Relaxed point defects in OsAsP (Pmn21)

Each is one defect in a periodic cell, named by the atoms that it adds and removes. Nearby atoms may have rearranged, and its site needn't be the most stable one. Unless it was free, the lattice is the bulk crystal's, which may come from another functional.

One Os vacancy (As16Os15P16, charge +2), loosely relaxed in r2SCAN:
47
Lattice="5.9772 -5.2703 -6.0547 5.9772 5.2703 -6.0547 5.9772 -5.2703 6.0547" pbc="T T T"
Os 10.463 -1.201 -9.087
P 8.955 0.416 -8.24
As 7.363 -2.229 -6.79
As 10.443 -2.185 -6.794
As 13.468 -2.185 -6.793
As 7.442 3.122 -6.771
Os 8.97 -4.051 -6.055
Os 14.942 -4.051 -6.055
Os 11.955 -4.04 -6.05
Os 5.977 1.236 -6.047
Os 8.958 1.232 -6.047
P 7.527 -5.654 -5.182
P 10.459 -5.684 -5.22
P 13.454 -5.684 -5.221
P 16.385 -5.655 -5.183
P 7.449 -0.416 -5.233
P 10.432 -0.423 -5.248
As 8.945 -3.118 -3.783
As 11.954 -3.113 -3.763
As 14.963 -3.119 -3.784
As 5.976 2.176 -3.77
As 8.955 2.161 -3.758
As 5.975 -3.095 -3.744
Os 7.465 -6.472 -3.03
Os 10.465 -6.514 -3.019
Os 13.442 -6.515 -3.017
Os 4.476 -1.233 -3.04
Os 7.476 -1.234 -3.039
Os 10.452 -1.223 -3.017
P 5.975 -4.856 -2.185
P 8.972 -4.854 -2.186
P 11.953 -4.865 -2.186
P 2.995 0.409 -2.174
P 5.975 0.407 -2.199
P 8.956 0.408 -2.174
As 10.572 -7.501 -0.735
As 4.471 -2.173 -0.742
As 7.483 -2.173 -0.742
As 10.49 -2.149 -0.717
Os 5.977 -4.058 0.015
Os 8.974 -4.039 0.007
P 7.501 -5.693 0.807
P 10.484 -5.686 0.82
As 5.976 -2.961 2.172
As 8.974 -3.109 2.296
Os 7.479 -6.494 3.038
P 5.977 -4.881 3.507

One Os vacancy (As16Os15P16, charge +4), loosely relaxed in r2SCAN:
47
Lattice="5.9772 -5.2703 -6.0547 5.9772 5.2703 -6.0547 5.9772 -5.2703 6.0547" pbc="T T T"
Os 10.448 -1.222 -9.091
P 8.959 0.42 -8.249
As 7.365 -2.209 -6.805
As 10.44 -2.194 -6.787
As 13.471 -2.194 -6.789
As 7.455 3.109 -6.78
Os 8.967 1.224 -6.056
Os 8.933 -4.036 -6.043
Os 11.954 -4.044 -6.05
Os 14.977 -4.036 -6.042
P 7.447 -0.415 -5.258
P 10.426 -0.419 -5.26
P 7.607 -5.712 -5.181
P 10.455 -5.674 -5.213
P 13.454 -5.674 -5.214
P 16.301 -5.715 -5.182
As 8.946 -3.109 -3.782
As 11.954 -3.12 -3.76
As 14.959 -3.11 -3.781
As 8.967 2.149 -3.763
As 5.977 2.162 -3.777
As 5.975 -3.02 -3.522
Os 7.484 -6.492 -3.036
Os 10.463 -6.502 -3.023
Os 13.448 -6.502 -3.022
Os 4.469 -1.207 -3.042
Os 7.483 -1.205 -3.04
Os 10.447 -1.225 -3.016
P 8.971 -4.85 -2.195
P 11.954 -4.864 -2.181
P 2.972 0.428 -2.163
P 5.975 0.424 -2.188
P 8.98 0.427 -2.163
P 5.976 -4.988 -2.143
As 10.566 -7.48 -0.749
As 4.445 -2.154 -0.728
As 7.51 -2.154 -0.728
As 10.478 -2.163 -0.726
Os 5.977 -4.037 -0.057
Os 8.965 -4.047 -0.001
Os 11.954 -4.029 -0.001
P 7.509 -5.689 0.794
P 10.486 -5.685 0.797
As 5.978 -2.946 2.173
As 8.965 -3.121 2.292
Os 7.483 -6.493 3.041
P 5.976 -4.903 3.384

One Os vacancy (As16Os15P16, charge -2), loosely relaxed in r2SCAN:
47
Lattice="5.9772 -5.2703 -6.0547 5.9772 5.2703 -6.0547 5.9772 -5.2703 6.0547" pbc="T T T"
Os 10.494 -1.215 -9.074
P 8.964 0.395 -8.253
As 7.256 -2.246 -6.782
As 10.415 -2.197 -6.8
As 13.487 -2.198 -6.799
As 7.436 3.122 -6.798
Os 8.944 -4.034 -6.056
Os 11.95 -4.045 -6.056
Os 14.956 -4.036 -6.055
Os 8.947 1.231 -6.055
P 10.408 -5.666 -5.227
P 13.496 -5.666 -5.227
P 7.221 -5.614 -5.241
P 16.685 -5.609 -5.244
P 7.448 -0.428 -5.242
P 10.456 -0.418 -5.249
As 5.976 -3.112 -3.752
As 8.941 -3.105 -3.781
As 11.954 -3.106 -3.782
As 14.965 -3.105 -3.78
As 5.981 2.166 -3.767
As 8.964 2.18 -3.768
Os 10.456 -1.237 -3.059
Os 7.45 -6.487 -3.017
Os 10.478 -6.505 -3.038
Os 13.441 -6.507 -3.038
Os 4.484 -1.223 -3.01
Os 7.469 -1.224 -3.01
P 8.975 -4.874 -2.198
P 11.958 -4.866 -2.203
P 5.982 -4.825 -2.185
P 2.965 0.41 -2.192
P 5.976 0.409 -2.193
P 8.986 0.409 -2.191
As 10.666 -7.517 -0.726
As 4.477 -2.162 -0.733
As 7.475 -2.162 -0.733
As 10.494 -2.146 -0.744
Os 5.976 -4.044 -0.004
Os 8.981 -4.037 0
Os 11.952 -4.042 -0.005
P 7.475 -5.688 0.806
P 10.482 -5.698 0.812
As 5.98 -3.117 2.265
As 8.977 -3.09 2.287
Os 7.472 -6.506 2.997
P 5.976 -4.857 3.798

One Os vacancy (As16Os15P16, charge +1, atomic moments summing to 0.8 μB), loosely relaxed in r2SCAN:
47
Lattice="5.9772 -5.2703 -6.0547 5.9772 5.2703 -6.0547 5.9772 -5.2703 6.0547" pbc="T T T"
Os 10.471 -1.2 -9.094
P 8.952 0.407 -8.247
As 7.361 -2.243 -6.788
As 10.443 -2.18 -6.795
As 13.465 -2.18 -6.795
As 7.444 3.122 -6.786
Os 8.981 -4.042 -6.057
Os 11.954 -4.042 -6.054
Os 14.927 -4.043 -6.057
Os 5.977 1.236 -6.056
Os 8.958 1.228 -6.053
P 10.452 -5.684 -5.222
P 13.458 -5.684 -5.223
P 7.47 -5.635 -5.206
P 16.439 -5.635 -5.205
P 7.448 -0.42 -5.241
P 10.447 -0.411 -5.24
As 8.959 -3.112 -3.785
As 11.955 -3.105 -3.77
As 14.949 -3.113 -3.784
As 5.977 2.178 -3.778
As 8.956 2.165 -3.766
As 5.975 -3.093 -3.736
Os 7.46 -6.471 -3.038
Os 10.469 -6.519 -3.022
Os 13.44 -6.52 -3.021
Os 4.483 -1.236 -3.042
Os 7.469 -1.237 -3.043
Os 10.459 -1.22 -3.025
P 5.976 -4.87 -2.176
P 8.977 -4.862 -2.193
P 11.954 -4.87 -2.193
P 2.991 0.411 -2.182
P 5.975 0.407 -2.205
P 8.96 0.411 -2.182
As 10.571 -7.515 -0.732
As 4.473 -2.17 -0.741
As 7.481 -2.17 -0.741
As 10.488 -2.148 -0.731
Os 5.977 -4.044 0
Os 8.974 -4.042 0.002
P 7.487 -5.682 0.814
P 10.486 -5.691 0.813
As 5.977 -3.036 2.216
As 8.975 -3.105 2.289
Os 7.473 -6.491 3.03
P 5.977 -4.868 3.683

One Os vacancy (As16Os15P16, charge +3, atomic moments summing to 0.7 μB), relaxed in r2SCAN:
47
Lattice="5.9772 -5.2703 -6.0547 5.9772 5.2703 -6.0547 5.9772 -5.2703 6.0547" pbc="T T T"
Os 10.455 -1.21 -9.088
P 8.956 0.418 -8.243
As 7.364 -2.216 -6.799
As 10.442 -2.188 -6.788
As 13.468 -2.188 -6.79
As 7.45 3.114 -6.773
Os 5.977 1.238 -6.05
Os 8.963 1.227 -6.05
Os 8.949 -4.043 -6.048
Os 11.954 -4.041 -6.048
Os 14.96 -4.043 -6.047
P 10.43 -0.421 -5.251
P 7.575 -5.689 -5.18
P 10.458 -5.681 -5.22
P 13.452 -5.681 -5.22
P 16.334 -5.692 -5.18
P 7.449 -0.414 -5.244
As 8.946 -3.113 -3.78
As 11.955 -3.115 -3.76
As 14.96 -3.114 -3.78
As 5.977 2.168 -3.771
As 8.961 2.155 -3.76
As 5.975 -3.055 -3.667
Os 7.475 -6.481 -3.032
Os 10.464 -6.508 -3.022
Os 13.446 -6.509 -3.021
Os 4.474 -1.221 -3.041
Os 7.479 -1.221 -3.039
Os 10.451 -1.223 -3.014
P 5.975 -4.91 -2.174
P 8.973 -4.851 -2.189
P 11.954 -4.865 -2.183
P 2.985 0.418 -2.168
P 5.976 0.414 -2.192
P 8.967 0.417 -2.168
As 10.568 -7.488 -0.744
As 4.462 -2.166 -0.738
As 7.493 -2.166 -0.738
As 10.483 -2.158 -0.72
Os 5.977 -4.049 -0.017
Os 8.968 -4.044 0.004
P 7.504 -5.691 0.804
P 10.484 -5.685 0.81
As 5.977 -2.954 2.17
As 8.97 -3.115 2.295
Os 7.481 -6.492 3.043
P 5.977 -4.89 3.453

One Os vacancy (As16Os15P16, charge -1, atomic moments summing to 0.7 μB), loosely relaxed in r2SCAN:
47
Lattice="5.9772 -5.2703 -6.0547 5.9772 5.2703 -6.0547 5.9772 -5.2703 6.0547" pbc="T T T"
Os 10.487 -1.212 -9.078
P 8.955 0.396 -8.252
As 7.286 -2.256 -6.784
As 10.423 -2.195 -6.798
As 13.484 -2.195 -6.798
As 7.437 3.122 -6.797
Os 8.961 -4.036 -6.053
Os 11.954 -4.045 -6.054
Os 14.946 -4.037 -6.054
Os 8.948 1.229 -6.055
P 10.418 -5.67 -5.225
P 13.492 -5.671 -5.225
P 7.272 -5.61 -5.239
P 16.637 -5.609 -5.238
P 7.446 -0.431 -5.244
P 10.452 -0.415 -5.248
As 8.953 -3.107 -3.784
As 11.955 -3.107 -3.777
As 14.957 -3.108 -3.783
As 5.977 2.171 -3.772
As 8.956 2.177 -3.768
As 5.976 -3.096 -3.719
Os 7.446 -6.483 -3.023
Os 10.475 -6.51 -3.034
Os 13.434 -6.511 -3.034
Os 4.486 -1.227 -3.021
Os 7.468 -1.227 -3.021
Os 10.463 -1.227 -3.044
P 5.977 -4.864 -2.169
P 8.975 -4.873 -2.198
P 11.954 -4.87 -2.195
P 2.976 0.413 -2.184
P 5.976 0.411 -2.196
P 8.977 0.412 -2.184
As 10.643 -7.525 -0.729
As 4.471 -2.163 -0.733
As 7.481 -2.162 -0.734
As 10.494 -2.148 -0.742
Os 5.977 -4.039 -0.01
Os 8.982 -4.041 0
Os 11.954 -4.041 -0.003
P 7.481 -5.685 0.806
P 10.486 -5.7 0.811
As 5.977 -3.079 2.236
As 8.976 -3.093 2.287
Os 7.47 -6.497 3.01
P 5.978 -4.855 3.746

One As vacancy (As15Os16P16, charge +3), loosely relaxed in r2SCAN:
47
Lattice="5.9772 -5.2703 -6.0547 5.9772 5.2703 -6.0547 5.9772 -5.2703 6.0547" pbc="T T T"
Os 10.471 -1.23 -9.079
P 8.969 0.408 -8.261
As 7.447 -2.153 -6.807
As 10.433 -2.196 -6.771
As 13.476 -2.197 -6.771
As 7.462 3.092 -6.815
Os 8.971 1.231 -6.078
Os 8.885 -4.042 -6.036
Os 11.954 -4.049 -6.049
Os 15.025 -4.044 -6.04
P 7.463 -5.705 -5.246
P 10.441 -5.676 -5.235
P 13.469 -5.676 -5.234
P 16.449 -5.704 -5.246
P 7.458 -0.384 -5.244
P 10.45 -0.395 -5.234
As 11.953 -3.128 -3.773
As 5.979 2.159 -3.787
As 8.981 2.178 -3.78
As 8.923 -3.074 -3.731
As 14.987 -3.074 -3.732
Os 4.401 -1.136 -3.05
Os 7.462 -6.501 -3.025
Os 10.452 -6.493 -3.05
Os 13.458 -6.492 -3.049
Os 10.486 -1.216 -3.038
Os 7.55 -1.135 -3.049
P 8.962 -4.863 -2.206
P 11.954 -4.864 -2.199
P 5.974 0.345 -2.154
P 2.978 0.398 -2.201
P 8.974 0.397 -2.202
P 5.976 -5.115 -2.016
As 10.486 -7.424 -0.752
As 4.453 -2.152 -0.781
As 7.501 -2.151 -0.78
As 10.467 -2.178 -0.76
Os 11.956 -9.349 -0.12
Os 5.977 -4.039 -0.07
Os 8.958 -4.04 -0.022
Os 11.953 -4.037 -0.013
P 7.482 -5.667 0.821
P 10.474 -5.654 0.812
As 5.978 -3.082 2.269
As 8.952 -3.092 2.276
Os 7.444 -6.487 3.017
P 5.976 -4.851 3.813

One As vacancy (As15Os16P16, charge -3), loosely relaxed in r2SCAN:
47
Lattice="5.9772 -5.2703 -6.0547 5.9772 5.2703 -6.0547 5.9772 -5.2703 6.0547" pbc="T T T"
Os 10.455 -1.264 -9.095
P 8.993 0.398 -8.273
As 7.458 -2.177 -6.791
As 10.463 -2.173 -6.801
As 13.443 -2.173 -6.8
As 7.475 3.082 -6.81
Os 8.936 -4.043 -6.051
Os 14.97 -4.043 -6.053
Os 8.967 1.216 -6.064
Os 11.953 -4.043 -6.039
P 7.469 -5.7 -5.23
P 10.455 -5.674 -5.221
P 13.454 -5.674 -5.221
P 16.439 -5.7 -5.231
P 7.458 -0.411 -5.197
P 10.477 -0.404 -5.23
As 8.789 -3.098 -3.751
As 11.954 -3.098 -3.766
As 15.118 -3.099 -3.753
As 5.977 2.145 -3.753
As 8.975 2.166 -3.774
Os 7.475 -6.534 -3.039
Os 10.476 -6.504 -3.028
Os 13.435 -6.504 -3.027
Os 4.441 -1.16 -3.003
Os 7.509 -1.16 -3.002
Os 10.489 -1.224 -3.017
P 5.976 -4.692 -2.462
P 8.938 -4.873 -2.219
P 11.954 -4.858 -2.211
P 2.989 0.391 -2.208
P 5.975 0.394 -2.204
P 8.962 0.391 -2.21
As 4.492 -2.171 -0.769
As 7.466 -2.171 -0.769
As 10.458 -2.189 -0.755
As 10.472 -7.448 -0.737
Os 11.953 -9.377 -0.054
Os 8.967 -4.056 -0.009
Os 11.957 -4.05 -0.005
Os 5.979 -4.027 -0.009
P 7.459 -5.675 0.826
P 10.479 -5.682 0.858
As 5.978 -3.115 2.289
As 8.957 -3.105 2.28
Os 7.439 -6.494 3.039
P 5.976 -4.873 3.873

One P vacancy (As16Os16P15, charge +1), relaxed in r2SCAN:
47
Lattice="5.9772 -5.2703 -6.0547 5.9772 5.2703 -6.0547 5.9772 -5.2703 6.0547" pbc="T T T"
Os 10.547 -1.244 -9.104
Os 13.365 -1.249 -9.107
P 9.031 0.369 -8.265
As 7.51 -2.167 -6.826
As 10.507 -2.153 -6.817
As 13.398 -2.152 -6.818
As 7.476 3.098 -6.79
Os 8.969 -4.043 -6.055
Os 14.936 -4.042 -6.055
Os 8.991 1.228 -6.062
Os 11.953 -4.052 -6.047
Os 5.977 1.213 -6.045
P 7.5 -0.411 -5.252
P 7.469 -5.678 -5.218
P 10.461 -5.679 -5.229
P 13.447 -5.678 -5.229
P 16.44 -5.676 -5.217
P 10.47 -0.415 -5.206
As 5.977 -2.876 -3.993
As 8.971 -3.12 -3.776
As 11.952 -3.105 -3.772
As 14.935 -3.12 -3.778
As 5.978 2.095 -3.779
As 8.939 2.219 -3.779
Os 10.469 -6.506 -3.041
Os 13.442 -6.505 -3.038
Os 4.485 -1.264 -3.033
Os 7.466 -1.261 -3.032
Os 10.45 -1.232 -3.017
P 8.892 -4.9 -2.208
P 11.951 -4.862 -2.209
P 2.985 0.418 -2.214
P 5.972 0.372 -2.175
P 8.965 0.419 -2.216
As 10.42 -7.438 -0.773
As 4.487 -2.178 -0.731
As 7.467 -2.177 -0.73
As 10.455 -2.171 -0.734
Os 11.953 -9.293 -0.007
Os 8.941 -4.039 -0.003
Os 5.975 -4.009 0.129
P 7.463 -5.683 0.849
P 10.433 -5.681 0.802
As 5.977 -3.094 2.288
As 8.993 -3.05 2.278
Os 7.48 -6.502 3.039
P 5.975 -4.865 3.834

One P vacancy (As16Os16P15, charge +3, atomic moments summing to 2 μB), loosely relaxed in r2SCAN:
47
Lattice="5.9772 -5.2703 -6.0547 5.9772 5.2703 -6.0547 5.9772 -5.2703 6.0547" pbc="T T T"
Os 10.275 -1.333 -9.138
P 9.003 0.415 -8.279
As 7.485 -2.169 -6.786
As 10.488 -2.159 -6.814
As 13.421 -2.16 -6.82
As 7.488 3.077 -6.814
Os 8.964 -4.035 -6.057
Os 11.954 -4.035 -6.069
Os 14.944 -4.035 -6.057
Os 9.031 1.221 -6.08
Os 5.977 -4.077 -5.981
P 7.542 -5.722 -5.253
P 16.368 -5.722 -5.253
P 10.476 -5.664 -5.248
P 13.434 -5.663 -5.249
P 7.492 -0.378 -5.247
P 10.482 -0.429 -5.209
As 5.979 -2.862 -3.954
As 8.968 -3.1 -3.777
As 11.955 -3.104 -3.787
As 14.943 -3.098 -3.778
As 8.991 2.144 -3.772
As 5.973 2.24 -3.775
Os 7.642 -6.6 -3.084
Os 10.482 -6.478 -3.023
Os 13.429 -6.478 -3.021
Os 4.488 -1.226 -3.036
Os 7.469 -1.227 -3.035
Os 10.457 -1.245 -3.019
P 8.924 -4.859 -2.225
P 11.954 -4.829 -2.198
P 2.96 0.398 -2.185
P 5.977 0.421 -2.201
P 8.993 0.401 -2.188
As 10.44 -2.194 -0.759
As 10.445 -7.439 -0.734
As 4.499 -2.161 -0.743
As 7.453 -2.161 -0.743
Os 8.895 -4.051 -0.026
Os 11.952 -4.036 -0.014
Os 5.974 -4.006 0.145
P 7.446 -5.701 0.842
P 10.438 -5.649 0.806
As 5.976 -3.098 2.342
As 8.935 -3.132 2.28
Os 7.477 -6.514 3.036
P 5.976 -4.897 3.877

One P vacancy (As16Os16P15, charge -1), loosely relaxed in r2SCAN:
47
Lattice="5.9772 -5.2703 -6.0547 5.9772 5.2703 -6.0547 5.9772 -5.2703 6.0547" pbc="T T T"
Os 10.367 -1.264 -9.136
P 9.037 0.426 -8.272
As 7.462 -2.168 -6.809
As 10.476 -2.138 -6.837
As 13.432 -2.14 -6.836
As 7.476 3.094 -6.814
Os 8.967 -4.031 -6.072
Os 11.954 -4.027 -6.072
Os 14.941 -4.032 -6.072
Os 8.977 1.233 -6.063
P 7.497 -5.684 -5.249
P 10.464 -5.657 -5.231
P 13.447 -5.657 -5.23
P 16.413 -5.684 -5.25
P 7.458 -0.411 -5.232
P 10.457 -0.399 -5.221
As 8.947 -3.096 -3.785
As 11.954 -3.093 -3.785
As 14.961 -3.096 -3.786
As 5.977 2.219 -3.77
As 8.939 2.182 -3.775
As 5.975 -3.31 -3.606
Os 7.562 -6.538 -3.081
Os 10.465 -6.476 -3.037
Os 13.441 -6.475 -3.036
Os 7.461 -1.25 -3.027
Os 4.492 -1.249 -3.028
Os 10.448 -1.229 -3.036
P 8.888 -4.845 -2.217
P 11.952 -4.846 -2.209
P 3 0.4 -2.206
P 5.975 0.414 -2.223
P 8.951 0.399 -2.207
As 10.469 -7.439 -0.755
As 10.453 -2.176 -0.759
As 4.488 -2.168 -0.733
As 7.463 -2.168 -0.733
Os 11.954 -9.342 -0.031
Os 8.952 -4.037 -0.009
Os 11.953 -4.035 -0.017
Os 5.976 -3.995 0.105
P 7.473 -5.669 0.834
P 10.472 -5.682 0.822
As 5.976 -3.085 2.289
As 8.992 -3.087 2.281
Os 7.483 -6.499 3.019
P 5.976 -4.869 3.845

One P vacancy (As16Os16P15, charge -3), loosely relaxed in r2SCAN:
47
Lattice="5.9772 -5.2703 -6.0547 5.9772 5.2703 -6.0547 5.9772 -5.2703 6.0547" pbc="T T T"
Os 10.413 -1.296 -9.144
P 9.073 0.408 -8.293
As 10.489 -2.144 -6.851
As 13.419 -2.144 -6.85
As 7.457 -2.17 -6.8
As 7.475 3.099 -6.818
Os 8.966 -4.031 -6.07
Os 11.954 -4.032 -6.072
Os 14.943 -4.03 -6.07
Os 8.981 1.229 -6.069
P 7.47 -5.68 -5.228
P 10.461 -5.656 -5.227
P 13.45 -5.655 -5.226
P 16.441 -5.68 -5.229
P 7.46 -0.405 -5.229
P 10.47 -0.384 -5.239
As 8.924 -3.096 -3.779
As 11.955 -3.085 -3.789
As 14.985 -3.095 -3.779
As 5.976 2.178 -3.777
As 8.958 2.201 -3.778
As 5.977 -3.415 -3.378
Os 7.513 -6.564 -3.087
Os 10.496 -6.489 -3.045
Os 13.411 -6.489 -3.043
Os 4.478 -1.216 -3.031
Os 7.479 -1.217 -3.03
Os 10.472 -1.218 -3.043
P 8.854 -4.862 -2.236
P 11.953 -4.837 -2.222
P 2.995 0.406 -2.22
P 5.977 0.424 -2.233
P 8.958 0.408 -2.22
As 10.452 -2.171 -0.764
As 10.475 -7.441 -0.746
As 4.478 -2.15 -0.747
As 7.472 -2.148 -0.746
Os 11.954 -9.358 -0.021
Os 8.945 -4.041 -0.015
Os 11.951 -4.034 -0.026
Os 5.975 -3.96 0.06
P 7.459 -5.654 0.817
P 10.468 -5.676 0.825
As 5.976 -3.093 2.275
As 8.97 -3.071 2.277
Os 7.46 -6.488 3.013
P 5.977 -4.859 3.852

One P vacancy (As16Os16P15, charge +4, atomic moments summing to 1 μB), relaxed in r2SCAN:
47
Lattice="5.9772 -5.2703 -6.0547 5.9772 5.2703 -6.0547 5.9772 -5.2703 6.0547" pbc="T T T"
Os 10.285 -1.325 -9.131
P 8.967 0.416 -8.294
As 7.485 -2.171 -6.783
As 10.492 -2.165 -6.812
As 13.416 -2.167 -6.817
As 7.496 3.071 -6.804
Os 8.964 -4.031 -6.062
Os 11.953 -4.036 -6.071
Os 14.943 -4.031 -6.062
Os 9.072 1.219 -6.101
Os 5.976 -4.08 -5.977
P 10.477 -5.664 -5.253
P 13.432 -5.663 -5.254
P 7.503 -0.375 -5.255
P 7.542 -5.718 -5.247
P 16.366 -5.718 -5.247
P 10.495 -0.447 -5.207
As 5.979 -2.852 -3.966
As 8.971 -3.094 -3.777
As 11.955 -3.104 -3.787
As 14.939 -3.092 -3.779
As 5.974 2.234 -3.789
As 8.992 2.159 -3.776
Os 7.636 -6.596 -3.078
Os 10.492 -6.481 -3.023
Os 13.417 -6.48 -3.022
Os 4.492 -1.218 -3.04
Os 7.464 -1.218 -3.039
Os 10.46 -1.242 -3.009
P 8.959 -4.857 -2.238
P 11.954 -4.818 -2.196
P 2.955 0.382 -2.179
P 5.976 0.426 -2.202
P 8.998 0.386 -2.183
As 10.444 -7.44 -0.73
As 4.512 -2.154 -0.747
As 7.44 -2.155 -0.747
As 10.432 -2.199 -0.75
Os 8.855 -4.053 -0.046
Os 11.953 -4.039 -0.017
Os 5.975 -4.022 0.165
P 7.433 -5.718 0.845
P 10.428 -5.645 0.799
As 8.937 -3.115 2.279
As 5.976 -3.11 2.361
Os 7.474 -6.511 3.046
P 5.976 -4.899 3.895

One P vacancy (As16Os16P15, charge -2, atomic moments summing to 0.8 μB), loosely relaxed in r2SCAN:
47
Lattice="5.9772 -5.2703 -6.0547 5.9772 5.2703 -6.0547 5.9772 -5.2703 6.0547" pbc="T T T"
Os 10.382 -1.284 -9.139
P 9.055 0.418 -8.282
As 7.458 -2.169 -6.803
As 10.481 -2.142 -6.842
As 13.427 -2.142 -6.842
As 7.476 3.096 -6.816
Os 8.966 -4.03 -6.07
Os 11.954 -4.028 -6.071
Os 14.942 -4.03 -6.07
Os 8.98 1.232 -6.067
P 7.485 -5.682 -5.239
P 10.463 -5.657 -5.229
P 13.448 -5.656 -5.229
P 16.425 -5.682 -5.24
P 7.459 -0.407 -5.231
P 10.462 -0.392 -5.229
As 8.934 -3.093 -3.781
As 11.954 -3.088 -3.786
As 14.975 -3.093 -3.781
As 5.976 2.2 -3.775
As 8.95 2.187 -3.777
As 5.977 -3.363 -3.498
Os 7.545 -6.554 -3.084
Os 10.478 -6.483 -3.041
Os 13.429 -6.483 -3.04
Os 4.484 -1.228 -3.031
Os 7.471 -1.228 -3.03
Os 10.459 -1.223 -3.039
P 8.873 -4.853 -2.227
P 11.953 -4.844 -2.217
P 2.997 0.403 -2.21
P 5.976 0.422 -2.229
P 8.955 0.404 -2.211
As 10.452 -2.174 -0.762
As 10.473 -7.439 -0.749
As 4.484 -2.159 -0.743
As 7.466 -2.158 -0.742
Os 11.954 -9.347 -0.018
Os 8.947 -4.039 -0.013
Os 11.952 -4.035 -0.024
Os 5.975 -3.981 0.08
P 7.466 -5.663 0.826
P 10.47 -5.677 0.823
As 5.976 -3.091 2.281
As 8.979 -3.085 2.278
Os 7.472 -6.494 3.016
P 5.976 -4.865 3.853

One interstitial Os atom (As16Os17P16, charge +2), loosely relaxed in r2SCAN:
49
Lattice="5.9772 -5.2703 -6.0547 5.9772 5.2703 -6.0547 5.9772 -5.2703 6.0547" pbc="T T T"
Os 10.445 -1.237 -9.067
P 8.966 0.413 -8.255
As 7.451 -2.326 -6.976
As 10.441 -2.17 -6.786
As 13.467 -2.17 -6.786
As 7.479 3.114 -6.79
Os 8.972 -4.054 -6.05
Os 14.934 -4.056 -6.051
Os 11.953 -4.015 -6.049
Os 5.978 1.288 -6.047
Os 9.002 1.255 -6.05
Os 5.976 -1.476 -5.3
P 7.501 -5.701 -5.21
P 10.478 -5.657 -5.22
P 13.429 -5.657 -5.22
P 16.408 -5.703 -5.211
P 10.475 -0.432 -5.21
P 7.635 -0.102 -4.983
As 8.97 -3.106 -3.764
As 11.955 -3.104 -3.763
As 14.941 -3.106 -3.764
As 5.98 2.2 -3.738
As 8.995 2.187 -3.743
As 5.978 -3.212 -3.643
Os 10.47 -6.5 -3.059
Os 13.443 -6.501 -3.058
Os 7.491 -6.506 -3.012
Os 4.479 -1.208 -2.97
Os 7.476 -1.21 -2.972
Os 10.456 -1.243 -3.017
P 8.968 -4.858 -2.201
P 11.956 -4.859 -2.199
P 2.96 0.399 -2.167
P 5.977 0.445 -2.151
P 8.993 0.397 -2.167
P 5.977 -4.981 -2.092
As 10.477 -7.596 -0.921
As 4.509 -2.152 -0.705
As 7.445 -2.152 -0.706
As 10.452 -2.157 -0.736
Os 11.952 -9.422 -0.008
Os 5.977 -4.08 0.025
Os 8.93 -4.016 0.004
P 7.46 -5.703 0.844
P 10.302 -5.365 1.078
As 5.978 -3.111 2.262
As 8.939 -3.083 2.311
Os 7.477 -6.513 3.038
P 5.976 -4.899 3.845

One interstitial Os atom (As16Os17P16, charge +4), loosely relaxed in r2SCAN:
49
Lattice="5.9772 -5.2703 -6.0547 5.9772 5.2703 -6.0547 5.9772 -5.2703 6.0547" pbc="T T T"
Os 10.455 -1.239 -9.074
P 8.977 0.418 -8.259
As 7.558 -2.298 -6.976
As 10.465 -2.169 -6.79
As 13.443 -2.169 -6.79
As 7.479 3.1 -6.797
Os 8.965 -4.045 -6.053
Os 14.939 -4.048 -6.054
Os 5.98 1.239 -6.053
Os 9.001 1.247 -6.055
Os 5.974 -4.108 -6.044
Os 11.953 -4.025 -6.047
Os 5.976 -1.569 -5.324
P 7.494 -5.7 -5.226
P 10.476 -5.661 -5.219
P 13.432 -5.662 -5.218
P 16.414 -5.703 -5.228
P 10.481 -0.427 -5.207
P 7.631 -0.114 -4.998
As 8.988 -3.107 -3.762
As 11.956 -3.097 -3.768
As 14.924 -3.107 -3.762
As 8.989 2.191 -3.757
As 5.978 2.194 -3.749
As 5.979 -3.166 -3.513
Os 10.45 -6.488 -3.051
Os 7.475 -6.507 -3.019
Os 13.457 -6.488 -3.049
Os 4.493 -1.208 -3.003
Os 7.465 -1.21 -3.002
Os 10.454 -1.239 -3.015
P 8.952 -4.853 -2.204
P 11.954 -4.853 -2.219
P 2.962 0.407 -2.178
P 8.993 0.406 -2.179
P 5.975 -4.996 -2.083
P 5.978 0.44 -2.141
As 10.371 -7.569 -0.923
As 10.454 -2.171 -0.744
As 4.5 -2.149 -0.7
As 7.456 -2.148 -0.701
Os 5.98 -4.069 0.028
Os 8.935 -4.021 -0.001
P 7.456 -5.697 0.848
P 10.303 -5.381 1.058
As 5.977 -3.117 2.316
As 8.943 -3.079 2.297
Os 7.483 -6.51 3.04
P 5.978 -4.911 3.881

One interstitial Os atom (As16Os17P16, charge -2), loosely relaxed in r2SCAN:
49
Lattice="5.9772 -5.2703 -6.0547 5.9772 5.2703 -6.0547 5.9772 -5.2703 6.0547" pbc="T T T"
Os 10.453 -1.247 -9.061
P 8.974 0.44 -8.269
As 7.582 -2.155 -6.813
As 10.473 -2.187 -6.784
As 13.457 -2.186 -6.788
As 7.456 3.095 -6.762
Os 11.966 -4.064 -6.057
Os 14.928 -4.068 -6.056
Os 9.033 1.293 -6.058
Os 9.09 -4.072 -6.036
P 10.49 -5.689 -5.227
P 13.44 -5.662 -5.219
P 16.409 -5.712 -5.206
P 7.482 -5.623 -5.221
Os 5.825 -1.467 -5.223
P 7.785 -0.421 -5.225
P 10.5 -0.409 -5.208
As 9.049 -3.144 -3.773
As 11.964 -3.104 -3.783
As 14.9 -3.102 -3.781
As 8.978 2.187 -3.777
As 5.993 2.146 -3.732
As 5.975 -3.111 -3.575
Os 10.474 -6.51 -3.054
Os 7.486 -6.494 -3.007
Os 13.442 -6.467 -3.037
Os 4.238 -1.193 -2.957
Os 7.696 -1.248 -3.037
Os 10.495 -1.222 -3.019
P 8.977 -4.864 -2.194
P 11.943 -4.854 -2.193
P 6.003 0.28 -2.215
P 9.002 0.419 -2.193
P 5.975 -4.958 -2.103
P 2.909 0.444 -2.139
As 10.478 -7.585 -0.915
As 7.468 -2.135 -0.755
As 10.463 -2.172 -0.737
As 4.477 -2.144 -0.74
Os 11.84 -9.409 0.023
Os 5.984 -4.061 0.025
Os 8.901 -3.992 0.003
Os 11.921 -3.985 0.008
P 7.435 -5.692 0.851
P 10.213 -5.356 1.11
As 5.988 -3.088 2.288
As 8.911 -3.059 2.323
Os 7.426 -6.49 3.051
P 5.959 -4.875 3.895
